Relaxed structures: F-43m GaP(110) on F-43m GaSb(110)

4 cells of GaP(110) on 3 of GaSb(110), with [1-10] along [1-1-2]; the film is strained by −2.6% and −2.6% in the plane and +1.7% along its normal. The learned potential PET-MAD placed the film on the substrate, for up to three pairs of terminations. DFT then relaxed up to 6 Å on each side of the interface, with the rest of the substrate held and the rest of the film rigid, and the same atoms of each slab alone.

The strained slab of F-43m GaP(110) alone (40 Ga and 40 P atoms), relaxed in r2SCAN+rVV10:
80
Lattice="4.3202 6.1097 0 -8.6404 6.1097 0 0 0 32" pbc="T T F"
P -2.473 4.953 6.965
P -6.793 8.008 6.965
P -0.313 8.008 6.965
P -4.633 11.062 6.965
Ga -2.613 2.76 7.601
Ga -6.933 5.816 7.601
Ga -0.453 5.815 7.601
Ga -4.773 8.87 7.601
Ga 0.955 2.529 9.071
Ga -3.365 5.584 9.072
Ga 3.115 5.584 9.072
Ga -1.205 8.639 9.072
P -1.244 1.793 9.184
P -5.564 4.848 9.184
P 0.917 4.848 9.184
P -3.404 7.902 9.184
Ga -2.307 2.545 11.139
P -2.344 4.862 11.09
Ga -6.628 5.6 11.139
Ga -0.147 5.6 11.139
P -6.664 7.917 11.09
P -0.183 7.917 11.09
Ga -4.467 8.655 11.139
P -4.503 10.972 11.09
P -1.243 1.792 13.07
Ga 0.945 2.537 13.07
P -5.563 4.847 13.07
P 0.917 4.847 13.07
Ga -3.375 5.591 13.07
Ga 3.105 5.591 13.07
P -3.403 7.902 13.07
Ga -1.215 8.646 13.07
Ga -2.295 2.537 15.023
P -2.323 4.847 15.023
Ga -6.616 5.591 15.023
Ga -0.135 5.591 15.023
P -6.643 7.902 15.023
P -0.163 7.902 15.023
Ga -4.455 8.646 15.023
P -4.483 10.957 15.023
P -1.243 1.792 16.976
Ga 0.945 2.537 16.976
P -5.563 4.847 16.976
P 0.917 4.847 16.976
Ga -3.375 5.591 16.976
Ga 3.105 5.591 16.976
P -3.403 7.902 16.976
Ga -1.215 8.646 16.976
Ga -2.295 2.537 18.93
P -2.323 4.847 18.93
Ga -6.616 5.591 18.93
Ga -0.135 5.591 18.93
P -6.643 7.902 18.93
P -0.163 7.902 18.93
Ga -4.455 8.646 18.93
P -4.483 10.957 18.93
P -1.264 1.808 20.899
Ga 0.93 2.549 20.852
P -5.584 4.863 20.899
P 0.896 4.863 20.899
Ga -3.39 5.604 20.852
Ga 3.09 5.604 20.852
P -3.424 7.918 20.899
Ga -1.23 8.659 20.852
P -2.325 4.852 22.801
P -6.645 7.907 22.801
P -0.165 7.907 22.801
P -4.485 10.962 22.801
Ga -2.291 2.538 22.913
Ga -6.611 5.593 22.913
Ga -0.131 5.593 22.913
Ga -4.451 8.648 22.913
Ga 0.63 2.761 24.392
Ga -3.69 5.815 24.392
Ga 2.79 5.815 24.392
Ga -1.53 8.87 24.392
P -1.392 1.899 25.018
P -5.712 4.954 25.018
P 0.768 4.954 25.018
P -3.552 8.009 25.018
